Relaxed structures from a DFT study of the aqueous cleavage of the Ge-Cl bond of Ge(OH)3-Cl by acid hydrolysis with H3O⁺; 3 further explicit waters

They can include metastable forms and fragments. Learned potentials proposed many of the starting structures.

The reactants' complex (1 Cl, 1 Ge, 12 H and 7 O atoms, charge +1, singlet), relaxed in B3LYP-D4 in a continuum of water:
21
pbc="F F F"
O 1.414 -1.051 -1.425
Ge 1.386 0.726 -1.374
O 1.89 1.188 0.264
O -0.164 1.469 -1.716
Cl 2.772 1.537 -2.817
O 0.38 -2.392 0.747
O -2.363 0.097 -0.835
O 0.008 1.324 2.251
O -1.358 -0.675 1.469
H 1.173 -1.423 -2.291
H 2.732 0.793 0.548
H -0.942 0.943 -1.397
H 0.811 -1.969 -0.033
H -0.469 2.166 2.193
H 1.087 -2.511 1.402
H -2.638 -0.632 -1.416
H -3.139 0.678 -0.765
H 0.712 1.369 1.56
H -0.841 0.155 1.811
H -1.802 -0.402 0.606
H -0.65 -1.388 1.218

The products' complex (1 Cl, 1 Ge, 12 H and 7 O atoms, charge +1, singlet), relaxed in B3LYP-D4 in a continuum of water:
21
pbc="F F F"
O -1.103 -1.152 1.072
Ge -2.056 -0.315 -0.197
O -1.786 -0.987 -1.8
O -3.796 -0.416 0.038
Cl 1.334 -0.917 -2.447
O 1.053 1.618 -0.808
O 2.462 0.823 1.259
O -1.393 1.343 -0.026
O 1.403 -1.465 0.53
H -1.495 -1.998 1.349
H -0.832 -0.988 -2.053
H -4.082 -0.073 0.902
H 0.081 1.566 -0.49
H 1.636 1.427 -0.002
H 2.193 1.165 2.129
H 0.418 -1.378 0.792
H 3.429 0.917 1.22
H 1.182 0.838 -1.437
H -1.952 2.02 -0.445
H 1.43 -1.384 -0.477
H 1.874 -0.644 0.891

An intermediate (1 Cl, 1 Ge, 12 H and 7 O atoms, charge +1, singlet), relaxed in B3LYP-D4 in a continuum of water:
21
pbc="F F F"
O 1.486 0.469 -0.978
Ge 0.176 -0.605 -1.571
O -0.741 -1.547 -0.324
O -0.526 -0.421 -3.2
Cl 1.621 -2.285 -2.075
O -1.369 1.728 1.445
O -1.119 0.949 -1.126
O -0.267 -0.572 2.045
O 2.185 -0.112 1.631
H 1.188 1.391 -0.899
H -0.495 -2.488 -0.347
H -0.157 -1.076 -3.814
H -2.279 1.892 1.743
H -0.871 2.533 1.664
H -0.7 0.335 1.963
H -1.227 1.232 -0.175
H -2.012 0.848 -1.495
H 0.761 -0.411 1.964
H -0.514 -1.038 1.178
H 2.104 0.07 0.664
H 2.756 -0.894 1.706

An intermediate (1 Cl, 1 Ge, 12 H and 7 O atoms, charge +1, singlet), relaxed in B3LYP-D4 in a continuum of water:
21
pbc="F F F"
O 0.451 1.018 1.061
Ge 0.82 1.18 -0.737
O 1.806 2.659 -0.511
O 1.662 -0.441 -0.822
Cl 1.166 1.357 -3.148
O -2.636 -0.256 0.037
O 0.699 -2.459 0.319
O -0.92 -1.08 1.72
O -0.967 1.249 -1.09
H 1.243 1.162 1.602
H 2.157 2.972 -1.361
H 1.969 -0.634 -1.724
H -3.354 0.271 0.434
H -1.977 0.399 -0.453
H -2.077 -0.664 0.799
H 0.024 -2.043 0.973
H 1.386 -2.916 0.838
H -1.096 -1.219 2.665
H -0.368 -0.236 1.617
H 1.141 -1.64 -0.173
H -1.128 1.321 -2.046

An intermediate (1 Cl, 1 Ge, 12 H and 7 O atoms, charge +1, singlet), relaxed in B3LYP-D4 in a continuum of water:
21
pbc="F F F"
O -0.696 1.846 2.167
Ge 0.218 1.175 0.795
O 0.216 -0.674 0.709
O 0.684 2.038 -0.69
Cl 2.266 1.277 1.794
O -1.584 1.091 -0.098
O -0.319 -1.807 -1.433
O -1.585 0.311 -2.613
O 1.834 -2.198 1.966
H -0.113 2.021 2.924
H -0.006 -1.157 -0.221
H 1.626 2.274 -0.678
H -1.607 0.815 -1.066
H -2.253 0.564 0.373
H -0.75 -1.124 -2.002
H 1.493 -2.42 2.848
H 0.492 -2.068 -1.898
H -2.454 0.194 -3.031
H -1.084 0.894 -3.208
H 0.905 -1.226 1.237
H 2.717 -1.825 2.126
